Relaxed structures from a DFT study of In on Ru's site at the basal ⟨a⟩ edge dislocation in Ru (P63/mmc)

They can include metastable forms and reference structures, such as a clean host or a free molecule. Learned potentials proposed many of the starting structures, and made any amorphous part.

The defect in the dipole's cell (InRu743), relaxed in PBEsol with the first 504 atoms held:
744
Lattice="41.8698 0 0 0.0729 25.5336 2.3305 0 0 9.3219" pbc="T T T"
Ru 9.901 5.577 0.554
Ru 4.471 1.298 0.74
Ru 15.733 1.311 0.733
Ru 7.262 1.406 0.698
Ru 10.095 1.443 0.69
Ru 12.938 1.419 0.696
Ru 4.173 5.471 0.749
Ru 16.022 5.474 0.738
Ru 7.103 5.578 0.681
Ru 13.245 5.621 0.669
Ru 21.319 1.009 0.784
Ru 40.768 1.008 0.784
Ru 1.676 1.15 0.764
Ru 18.534 1.159 0.763
Ru 29.698 4.915 0.788
Ru 32.416 4.92 0.789
Ru 26.981 4.971 0.786
Ru 35.134 4.976 0.785
Ru 24.264 5.072 0.781
Ru 37.849 5.077 0.781
Ru 21.541 5.201 0.775
Ru 40.57 5.202 0.775
Ru 1.43 5.335 0.768
Ru 18.815 5.339 0.767
Ru 8.628 3.496 1.405
Ru 11.547 3.532 1.365
Ru 0.19 3.17 1.537
Ru 20.036 3.173 1.536
Ru 2.963 3.311 1.514
Ru 17.249 3.324 1.504
Ru 5.788 3.47 1.456
Ru 14.428 3.473 1.461
Ru 31.063 7.032 1.546
Ru 25.691 7.139 1.548
Ru 28.376 7.061 1.546
Ru 33.751 7.065 1.547
Ru 36.436 7.144 1.549
Ru 23.187 11.537 1.545
Ru 38.963 11.541 1.546
Ru 22.799 3.031 1.552
Ru 39.3 3.033 1.553
Ru 23.013 7.254 1.551
Ru 39.115 7.257 1.551
Ru 20.35 7.39 1.56
Ru 41.782 7.389 1.557
Ru 2.553 7.53 1.575
Ru 17.712 7.539 1.58
Ru 5.15 7.698 1.622
Ru 15.136 7.723 1.636
Ru 20.576 11.691 1.563
Ru 41.578 11.687 1.561
Ru 2.316 11.837 1.58
Ru 17.971 11.848 1.583
Ru 4.92 11.984 1.602
Ru 15.368 11.998 1.605
Ru 7.533 12.089 1.621
Ru 10.146 12.115 1.636
Ru 12.755 12.094 1.623
Ru 20.738 16.004 1.55
Ru 41.43 16 1.55
Ru 2.19 16.139 1.56
Ru 18.112 16.15 1.561
Ru 4.835 16.262 1.568
Ru 7.493 16.35 1.574
Ru 15.468 16.273 1.569
Ru 10.153 16.38 1.577
Ru 12.812 16.356 1.575
Ru 7.663 7.888 1.708
Ru 12.62 7.874 1.74
Ru 10.159 7.818 1.769
Ru 11.422 5.6 2.842
Ru 8.68 5.588 2.918
Ru 8.665 1.425 3.028
Ru 11.523 1.447 3.008
Ru 14.332 1.374 3.049
Ru 5.598 5.536 3.048
Ru 0.287 1.079 3.105
Ru 19.927 1.083 3.104
Ru 3.072 1.224 3.084
Ru 17.135 1.235 3.081
Ru 5.876 1.366 3.051
Ru 28.34 4.937 3.118
Ru 33.775 4.941 3.117
Ru 25.622 5.018 3.114
Ru 36.492 5.023 3.114
Ru 22.904 5.135 3.109
Ru 39.209 5.138 3.109
Ru 0.062 5.268 3.103
Ru 20.179 5.269 3.102
Ru 2.804 5.402 3.094
Ru 17.424 5.408 3.087
Ru 14.637 5.551 3.055
Ru 28.409 9.181 3.082
Ru 31.069 9.156 3.08
Ru 33.728 9.185 3.083
Ru 25.753 9.265 3.088
Ru 36.386 9.271 3.089
Ru 23.11 9.389 3.096
Ru 39.031 9.393 3.096
Ru 20.483 9.535 3.108
Ru 41.662 9.532 3.106
Ru 2.405 9.682 3.123
Ru 17.877 9.694 3.126
Ru 20.646 13.848 3.094
Ru 41.514 13.845 3.095
Ru 2.259 13.991 3.11
Ru 18.035 14.002 3.112
Ru 4.883 14.128 3.126
Ru 15.413 14.139 3.127
Ru 7.516 14.218 3.138
Ru 12.781 14.225 3.141
Ru 10.149 14.255 3.145
Ru 2.106 18.274 3.105
Ru 18.208 18.285 3.106
Ru 4.784 18.389 3.108
Ru 15.529 18.399 3.109
Ru 7.47 18.469 3.11
Ru 10.157 18.503 3.111
Ru 12.845 18.476 3.11
Ru 1.918 22.499 3.104
Ru 18.419 22.509 3.104
Ru 4.67 22.621 3.091
Ru 15.664 22.633 3.09
Ru 7.418 22.709 3.08
Ru 10.166 22.745 3.076
Ru 12.916 22.717 3.08
Ru 4.992 9.849 3.151
Ru 15.295 9.866 3.158
Ru 7.577 9.971 3.202
Ru 10.145 9.992 3.228
Ru 12.716 9.982 3.209
Ru 10.095 3.496 3.707
Ru 12.965 3.523 3.729
Ru 4.374 3.387 3.818
Ru 15.847 3.402 3.819
Ru 7.219 3.535 3.766
Ru 6.004 24.78 3.836
Ru 14.339 24.794 3.835
Ru 8.776 24.852 3.818
Ru 11.563 24.857 3.816
Ru 24.178 2.965 3.89
Ru 37.924 2.969 3.89
Ru 21.42 3.101 3.875
Ru 40.679 3.101 3.876
Ru 1.574 3.241 3.858
Ru 18.645 3.248 3.851
Ru 29.719 7.038 3.877
Ru 32.407 7.041 3.877
Ru 27.032 7.095 3.877
Ru 35.094 7.098 3.878
Ru 24.351 7.192 3.88
Ru 37.776 7.198 3.88
Ru 21.679 7.32 3.885
Ru 40.451 7.322 3.884
Ru 1.236 7.458 3.894
Ru 19.028 7.463 3.896
Ru 3.858 7.61 3.922
Ru 16.419 7.627 3.931
Ru 24.496 11.463 3.868
Ru 37.652 11.47 3.869
Ru 21.881 11.614 3.884
Ru 40.271 11.614 3.884
Ru 1.012 11.762 3.901
Ru 19.273 11.769 3.903
Ru 3.618 11.914 3.922
Ru 16.671 11.926 3.925
Ru 6.225 12.043 3.942
Ru 14.065 12.057 3.946
Ru 0.873 16.07 3.886
Ru 19.427 16.079 3.886
Ru 3.511 16.205 3.895
Ru 16.792 16.215 3.895
Ru 6.163 16.311 3.901
Ru 14.141 16.321 3.902
Ru 8.823 16.374 3.906
Ru 11.482 16.376 3.906
Ru 0.649 20.329 3.881
Ru 19.677 20.339 3.882
Ru 3.369 20.455 3.876
Ru 16.955 20.466 3.876
Ru 6.086 20.557 3.871
Ru 8.803 20.618 3.868
Ru 11.521 20.618 3.868
Ru 14.239 20.567 3.871
Ru 0.451 24.524 3.873
Ru 19.899 24.53 3.872
Ru 3.228 24.663 3.855
Ru 17.116 24.674 3.852
Ru 6.408 7.809 3.983
Ru 13.884 7.835 4.021
Ru 8.841 12.116 3.961
Ru 11.449 12.112 3.962
Ru 8.9 7.882 4.086
Ru 11.399 7.853 4.086
Ru 10.269 5.571 5.209
Ru 13.051 5.58 5.301
Ru 21.319 1.009 5.445
Ru 40.768 1.008 5.445
Ru 1.677 1.151 5.426
Ru 18.533 1.158 5.423
Ru 4.471 1.296 5.399
Ru 15.732 1.314 5.398
Ru 7.263 1.408 5.362
Ru 10.099 1.441 5.35
Ru 12.938 1.415 5.354
Ru 29.699 4.918 5.45
Ru 32.417 4.917 5.449
Ru 26.981 4.971 5.446
Ru 35.133 4.976 5.447
Ru 24.264 5.072 5.442
Ru 37.85 5.078 5.442
Ru 21.542 5.2 5.436
Ru 40.57 5.203 5.437
Ru 1.424 5.335 5.429
Ru 18.805 5.34 5.428
Ru 4.2 5.466 5.408
Ru 16.055 5.485 5.403
Ru 6.974 5.611 5.356
Ru 27.08 9.217 5.416
Ru 29.738 9.161 5.411
Ru 32.398 9.161 5.412
Ru 35.058 9.222 5.416
Ru 24.429 9.324 5.422
Ru 37.711 9.328 5.423
Ru 21.794 9.461 5.431
Ru 40.349 9.462 5.431
Ru 1.101 9.605 5.444
Ru 19.177 9.613 5.447
Ru 21.949 13.77 5.415
Ru 40.21 13.77 5.416
Ru 0.951 13.918 5.433
Ru 19.341 13.926 5.434
Ru 3.57 14.062 5.449
Ru 0.77 18.21 5.434
Ru 19.542 18.219 5.433
Ru 3.444 18.335 5.437
Ru 16.87 18.346 5.438
Ru 6.126 18.435 5.439
Ru 14.188 18.442 5.44
Ru 8.813 18.493 5.441
Ru 11.502 18.498 5.441
Ru 0.54 22.431 5.442
Ru 19.799 22.439 5.442
Ru 3.295 22.563 5.428
Ru 17.041 22.574 5.428
Ru 6.044 22.671 5.416
Ru 8.793 22.734 5.408
Ru 11.54 22.739 5.406
Ru 14.29 22.681 5.415
Ru 3.703 9.761 5.466
Ru 16.585 9.782 5.469
Ru 6.28 9.925 5.505
Ru 14.003 9.938 5.516
Ru 16.725 14.076 5.45
Ru 6.198 14.183 5.463
Ru 8.833 14.246 5.474
Ru 14.098 14.19 5.466
Ru 11.465 14.251 5.474
Ru 8.864 9.995 5.552
Ru 11.425 9.997 5.553
Ru 8.654 3.524 6.037
Ru 5.778 3.46 6.131
Ru 11.563 3.492 6.06
Ru 14.411 3.491 6.104
Ru 10.173 24.868 6.145
Ru 22.8 3.03 6.213
Ru 39.301 3.033 6.214
Ru 0.189 3.17 6.199
Ru 20.034 3.174 6.195
Ru 2.968 3.313 6.171
Ru 17.253 3.323 6.17
Ru 31.063 7.032 6.207
Ru 25.691 7.139 6.209
Ru 28.375 7.061 6.207
Ru 33.75 7.065 6.208
Ru 36.436 7.144 6.209
Ru 23.013 7.254 6.212
Ru 39.115 7.258 6.212
Ru 20.35 7.39 6.219
Ru 41.782 7.389 6.219
Ru 2.556 7.528 6.234
Ru 17.717 7.541 6.242
Ru 23.187 11.538 6.206
Ru 38.963 11.541 6.207
Ru 20.576 11.691 6.224
Ru 41.578 11.687 6.222
Ru 2.316 11.837 6.241
Ru 17.971 11.849 6.244
Ru 20.739 16.005 6.21
Ru 41.43 15.999 6.211
Ru 2.19 16.139 6.221
Ru 18.112 16.15 6.222
Ru 4.835 16.262 6.229
Ru 7.493 16.349 6.235
Ru 15.468 16.273 6.23
Ru 10.152 16.38 6.238
Ru 12.812 16.356 6.235
Ru 2.01 20.394 6.209
Ru 18.316 20.404 6.209
Ru 4.727 20.509 6.204
Ru 15.597 20.52 6.204
Ru 7.445 20.594 6.2
Ru 10.162 20.626 6.198
Ru 12.879 20.6 6.2
Ru 21.291 24.456 6.213
Ru 40.931 24.453 6.213
Ru 1.84 24.595 6.194
Ru 18.507 24.604 6.193
Ru 4.617 24.726 6.174
Ru 15.727 24.736 6.174
Ru 7.388 24.823 6.159
Ru 12.949 24.831 6.153
Ru 5.148 7.696 6.282
Ru 15.139 7.734 6.302
Ru 4.92 11.984 6.263
Ru 15.369 11.998 6.266
Ru 7.533 12.088 6.28
Ru 10.145 12.115 6.297
Ru 12.755 12.094 6.286
Ru 10.139 7.82 6.431
Ru 7.669 7.877 6.381
Ru 12.633 7.89 6.387
Ru 8.727 5.606 7.514
Ru 11.46 5.591 7.553
Ru 3.073 1.223 7.745
Ru 17.135 1.237 7.741
Ru 5.872 1.363 7.715
Ru 8.673 1.441 7.674
Ru 11.529 1.432 7.689
Ru 14.325 1.382 7.705
Ru 5.578 5.539 7.727
Ru 14.614 5.551 7.693
Ru 28.409 9.181 7.743
Ru 31.068 9.156 7.74
Ru 33.728 9.184 7.744
Ru 25.753 9.266 7.749
Ru 7.418 22.709 7.742
Ru 10.167 22.744 7.737
Ru 12.915 22.716 7.74
Ru 0.286 1.079 7.766
Ru 19.926 1.083 7.765
Ru 28.34 4.937 7.779
Ru 33.775 4.941 7.779
Ru 25.622 5.018 7.775
Ru 36.492 5.023 7.775
Ru 22.904 5.135 7.77
Ru 39.209 5.138 7.77
Ru 0.06 5.268 7.764
Ru 20.178 5.269 7.763
Ru 2.807 5.401 7.752
Ru 17.427 5.41 7.752
Ru 36.386 9.271 7.75
Ru 23.109 9.389 7.757
Ru 39.031 9.393 7.757
Ru 20.483 9.535 7.768
Ru 41.662 9.532 7.768
Ru 2.405 9.682 7.783
Ru 17.878 9.694 7.788
Ru 4.992 9.846 7.812
Ru 15.296 9.871 7.82
Ru 20.646 13.849 7.755
Ru 41.515 13.844 7.756
Ru 2.259 13.991 7.771
Ru 18.035 14.002 7.772
Ru 4.883 14.127 7.786
Ru 15.413 14.14 7.789
Ru 7.516 14.219 7.8
Ru 12.781 14.225 7.801
Ru 10.149 14.255 7.806
Ru 2.105 18.275 7.767
Ru 18.207 18.285 7.767
Ru 4.785 18.389 7.769
Ru 15.53 18.399 7.77
Ru 7.469 18.47 7.771
Ru 10.158 18.503 7.772
Ru 12.845 18.476 7.771
Ru 1.919 22.499 7.765
Ru 18.419 22.508 7.765
Ru 4.671 22.622 7.751
Ru 15.664 22.633 7.752
Ru 7.572 9.978 7.861
Ru 10.147 9.992 7.889
Ru 12.711 9.979 7.872
Ru 7.233 3.523 8.403
Ru 10.09 3.501 8.373
Ru 12.978 3.547 8.415
Ru 21.419 3.101 8.536
Ru 40.678 3.101 8.538
Ru 1.576 3.241 8.517
Ru 18.647 3.249 8.515
Ru 4.365 3.387 8.488
Ru 15.836 3.402 8.469
Ru 29.719 7.039 8.538
Ru 32.407 7.04 8.538
Ru 27.032 7.094 8.539
Ru 35.094 7.1 8.539
Ru 24.351 7.193 8.541
Ru 37.776 7.197 8.541
Ru 21.679 7.32 8.545
Ru 40.451 7.322 8.545
Ru 24.496 11.464 8.529
Ru 37.652 11.469 8.53
Ru 21.881 11.613 8.545
Ru 40.271 11.614 8.545
Ru 0.873 16.071 8.547
Ru 19.428 16.078 8.547
Ru 0.649 20.33 8.542
Ru 19.678 20.338 8.543
Ru 3.37 20.455 8.537
Ru 16.956 20.466 8.537
Ru 6.086 20.557 8.532
Ru 8.803 20.615 8.529
Ru 11.521 20.622 8.529
Ru 14.238 20.566 8.532
Ru 0.45 24.524 8.534
Ru 19.899 24.531 8.533
Ru 3.229 24.663 8.515
Ru 17.116 24.675 8.513
Ru 6.003 24.781 8.498
Ru 8.778 24.85 8.479
Ru 14.338 24.793 8.495
Ru 11.565 24.858 8.479
Ru 24.178 2.964 8.551
Ru 37.923 2.969 8.551
Ru 1.237 7.458 8.554
Ru 19.03 7.463 8.559
Ru 3.858 7.607 8.583
Ru 16.42 7.631 8.595
Ru 1.012 11.762 8.562
Ru 19.273 11.769 8.564
Ru 3.618 11.912 8.583
Ru 16.671 11.928 8.587
Ru 6.224 12.047 8.604
Ru 8.841 12.112 8.62
Ru 11.449 12.118 8.625
Ru 14.064 12.053 8.607
Ru 3.511 16.204 8.556
Ru 16.792 16.216 8.557
Ru 6.163 16.312 8.562
Ru 14.141 16.32 8.564
Ru 8.823 16.373 8.567
Ru 11.483 16.377 8.567
Ru 6.411 7.811 8.66
Ru 13.888 7.837 8.66
Ru 8.905 7.877 8.739
Ru 11.405 7.865 8.753
Ru 27.08 9.218 10.076
Ru 29.738 9.159 10.072
Ru 32.398 9.162 10.073
Ru 35.058 9.221 10.077
Ru 24.429 9.323 10.083
Ru 37.71 9.328 10.084
Ru 21.794 9.461 10.093
Ru 40.349 9.461 10.092
Ru 1.102 9.605 10.105
Ru 19.177 9.613 10.107
Ru 3.701 9.763 10.126
Ru 16.581 9.779 10.133
Ru 21.949 13.771 10.076
Ru 40.21 13.77 10.077
Ru 0.951 13.918 10.094
Ru 19.341 13.926 10.095
Ru 3.57 14.063 10.11
Ru 16.725 14.075 10.112
Ru 6.198 14.181 10.124
Ru 8.833 14.248 10.134
Ru 11.465 14.249 10.136
Ru 14.098 14.192 10.126
Ru 0.77 18.21 10.094
Ru 19.542 18.219 10.095
Ru 3.444 18.335 10.098
Ru 16.87 18.346 10.099
Ru 6.126 18.434 10.101
Ru 14.188 18.444 10.101
Ru 8.813 18.495 10.102
Ru 11.502 18.497 10.102
Ru 0.54 22.431 10.102
Ru 19.8 22.439 10.104
Ru 3.295 22.563 10.089
Ru 17.041 22.575 10.089
Ru 6.044 22.671 10.077
Ru 8.793 22.735 10.068
Ru 11.541 22.739 10.069
Ru 14.289 22.68 10.076
Ru 6.283 9.923 10.167
Ru 14.004 9.938 10.177
Ru 8.863 10.001 10.21
Ru 11.424 9.991 10.218
Ru 4.617 24.724 10.837
Ru 15.725 24.739 10.833
Ru 7.392 24.823 10.816
Ru 12.953 24.833 10.817
Ru 10.167 24.869 10.807
Ru 2.01 20.394 10.87
Ru 18.316 20.404 10.87
Ru 4.728 20.509 10.865
Ru 15.597 20.52 10.865
Ru 7.445 20.593 10.861
Ru 10.162 20.626 10.859
Ru 12.88 20.6 10.861
Ru 21.292 24.456 10.874
Ru 40.932 24.453 10.874
Ru 1.84 24.595 10.855
Ru 18.506 24.604 10.854
Ru 26.876 0.748 0.807
Ru 29.662 0.65 0.813
Ru 32.432 0.656 0.813
Ru 35.221 0.759 0.806
Ru 24.096 0.874 0.797
Ru 37.996 0.878 0.796
Ru 28.436 11.301 1.526
Ru 31.072 11.271 1.521
Ru 33.71 11.304 1.527
Ru 25.806 11.4 1.535
Ru 36.341 11.408 1.536
Ru 31.076 15.491 1.463
Ru 33.656 15.546 1.5
Ru 28.505 15.551 1.492
Ru 25.931 15.688 1.525
Ru 36.227 15.702 1.528
Ru 23.346 15.85 1.541
Ru 38.818 15.852 1.543
Ru 28.309 2.814 1.568
Ru 31.051 2.766 1.571
Ru 33.795 2.82 1.567
Ru 25.556 2.908 1.561
Ru 36.547 2.915 1.562
Ru 31.071 17.551 2.924
Ru 31.078 13.388 3.049
Ru 28.615 17.655 3.015
Ru 33.54 17.676 3.008
Ru 31.042 0.638 3.143
Ru 28.275 0.684 3.144
Ru 33.826 0.697 3.141
Ru 25.488 0.806 3.133
Ru 36.606 0.813 3.132
Ru 22.705 0.942 3.12
Ru 39.384 0.944 3.119
Ru 31.057 4.907 3.115
Ru 28.459 13.432 3.054
Ru 33.695 13.438 3.057
Ru 25.852 13.542 3.065
Ru 36.302 13.551 3.067
Ru 23.252 13.694 3.079
Ru 38.905 13.697 3.081
Ru 26.089 17.835 3.053
Ru 36.076 17.852 3.061
Ru 23.503 18.005 3.088
Ru 38.672 18.007 3.093
Ru 20.868 18.146 3.1
Ru 41.312 18.14 3.101
Ru 23.93 22.228 3.132
Ru 38.285 22.23 3.132
Ru 21.172 22.369 3.117
Ru 41.04 22.365 3.115
Ru 29.548 21.999 3.175
Ru 32.693 22.009 3.188
Ru 26.747 22.097 3.162
Ru 35.483 22.104 3.156
Ru 29.787 15.498 3.812
Ru 32.37 15.506 3.813
Ru 27.216 15.602 3.837
Ru 34.942 15.616 3.845
Ru 29.682 2.784 3.901
Ru 32.421 2.789 3.899
Ru 26.935 2.852 3.895
Ru 35.17 2.86 3.894
Ru 27.12 11.342 3.86
Ru 29.754 11.279 3.853
Ru 32.392 11.281 3.854
Ru 35.027 11.348 3.863
Ru 24.641 15.77 3.864
Ru 37.519 15.779 3.866
Ru 22.044 15.928 3.877
Ru 40.121 15.927 3.878
Ru 27.855 19.923 3.949
Ru 34.38 19.922 3.947
Ru 25.133 20.073 3.9
Ru 37.069 20.077 3.898
Ru 22.385 20.201 3.89
Ru 39.816 20.198 3.889
Ru 31.115 24.008 3.934
Ru 28.27 24.122 3.923
Ru 33.974 24.137 3.919
Ru 25.461 24.247 3.9
Ru 36.768 24.255 3.9
Ru 22.674 24.389 3.888
Ru 39.552 24.389 3.887
In 31.108 19.896 4.029
Ru 29.851 17.582 5.316
Ru 32.311 17.591 5.311
Ru 29.768 13.398 5.382
Ru 32.386 13.401 5.382
Ru 27.153 13.479 5.388
Ru 35 13.49 5.391
Ru 24.552 13.618 5.403
Ru 37.603 13.623 5.404
Ru 27.353 17.739 5.353
Ru 34.807 17.763 5.38
Ru 24.806 17.927 5.408
Ru 37.365 17.933 5.414
Ru 22.191 18.077 5.425
Ru 39.988 18.074 5.427
Ru 29.665 0.65 5.477
Ru 26.882 0.741 5.468
Ru 32.433 0.656 5.476
Ru 35.217 0.755 5.466
Ru 24.097 0.873 5.457
Ru 37.996 0.878 5.456
Ru 28.173 22.008 5.511
Ru 34.064 22.026 5.497
Ru 25.327 22.159 5.475
Ru 36.892 22.165 5.476
Ru 22.553 22.298 5.454
Ru 39.661 22.297 5.452
Ru 31.119 21.986 5.611
Ru 28.504 15.54 6.149
Ru 31.081 15.487 6.144
Ru 28.309 2.811 6.227
Ru 31.052 2.776 6.232
Ru 33.795 2.818 6.228
Ru 25.557 2.906 6.221
Ru 36.548 2.914 6.221
Ru 28.436 11.302 6.186
Ru 31.073 11.268 6.184
Ru 33.71 11.308 6.188
Ru 25.806 11.4 6.196
Ru 36.341 11.406 6.197
Ru 33.652 15.555 6.156
Ru 25.93 15.685 6.187
Ru 36.229 15.698 6.19
Ru 23.345 15.85 6.201
Ru 38.818 15.854 6.203
Ru 23.747 20.134 6.225
Ru 38.455 20.134 6.224
Ru 21.03 20.269 6.217
Ru 41.169 20.263 6.216
Ru 26.874 24.167 6.238
Ru 35.363 24.179 6.239
Ru 24.066 24.317 6.225
Ru 38.163 24.321 6.224
Ru 32.973 19.86 6.345
Ru 26.511 20.007 6.251
Ru 35.694 20.015 6.251
Ru 29.69 24.05 6.278
Ru 32.546 24.082 6.255
Ru 29.248 19.833 6.372
Ru 31.042 17.658 7.609
Ru 28.459 13.431 7.716
Ru 31.076 13.393 7.711
Ru 33.693 13.435 7.718
Ru 25.852 13.543 7.726
Ru 36.301 13.553 7.729
Ru 23.252 13.694 7.74
Ru 38.905 13.697 7.742
Ru 28.597 17.63 7.658
Ru 33.551 17.642 7.672
Ru 26.088 17.838 7.718
Ru 36.068 17.853 7.727
Ru 23.502 18.005 7.749
Ru 31.047 0.64 7.807
Ru 28.271 0.688 7.797
Ru 33.823 0.703 7.803
Ru 25.487 0.808 7.792
Ru 36.609 0.818 7.79
Ru 22.705 0.942 7.781
Ru 39.384 0.943 7.781
Ru 31.057 4.903 7.778
Ru 38.673 18.005 7.751
Ru 20.868 18.146 7.761
Ru 41.313 18.141 7.763
Ru 32.636 21.977 7.842
Ru 26.734 22.089 7.819
Ru 35.485 22.094 7.824
Ru 23.939 22.227 7.795
Ru 38.28 22.231 7.79
Ru 21.171 22.369 7.777
Ru 41.039 22.364 7.777
Ru 29.666 21.893 7.885
Ru 27.12 11.345 8.522
Ru 29.755 11.278 8.515
Ru 32.391 11.279 8.515
Ru 35.027 11.352 8.523
Ru 29.793 15.509 8.469
Ru 32.36 15.514 8.472
Ru 27.212 15.598 8.506
Ru 34.94 15.617 8.509
Ru 24.64 15.769 8.524
Ru 37.52 15.777 8.527
Ru 22.044 15.928 8.538
Ru 40.12 15.926 8.539
Ru 39.807 20.199 8.549
Ru 22.676 24.388 8.548
Ru 39.55 24.389 8.548
Ru 29.68 2.785 8.562
Ru 32.422 2.789 8.562
Ru 26.934 2.855 8.555
Ru 35.171 2.863 8.555
Ru 27.891 19.936 8.611
Ru 34.217 19.975 8.612
Ru 25.132 20.071 8.565
Ru 37.093 20.07 8.562
Ru 22.386 20.202 8.55
Ru 31.121 24.025 8.607
Ru 28.293 24.091 8.576
Ru 33.959 24.122 8.577
Ru 25.463 24.246 8.562
Ru 36.769 24.253 8.56
Ru 31.458 19.875 8.72
Ru 29.867 17.623 9.937
Ru 29.765 13.401 10.04
Ru 32.387 13.407 10.043
Ru 32.291 17.614 9.968
Ru 27.355 17.744 10.023
Ru 34.802 17.759 10.024
Ru 27.155 13.48 10.053
Ru 35 13.486 10.053
Ru 24.552 13.618 10.063
Ru 37.603 13.625 10.066
Ru 24.809 17.928 10.067
Ru 37.364 17.938 10.074
Ru 22.19 18.076 10.087
Ru 39.987 18.073 10.089
Ru 25.333 22.161 10.139
Ru 36.89 22.163 10.133
Ru 22.552 22.299 10.114
Ru 39.662 22.298 10.113
Ru 28.151 22.017 10.167
Ru 34.076 22.052 10.174
Ru 31.119 21.896 10.256
Ru 29.262 19.846 10.945
Ru 32.95 19.873 10.943
Ru 26.51 20.006 10.918
Ru 35.696 20.011 10.901
Ru 23.746 20.135 10.885
Ru 38.454 20.136 10.886
Ru 21.03 20.269 10.877
Ru 41.168 20.263 10.877
Ru 29.694 24.066 10.907
Ru 32.534 24.066 10.91
Ru 26.867 24.179 10.899
Ru 35.372 24.195 10.899
Ru 24.066 24.318 10.886
Ru 38.161 24.321 10.885
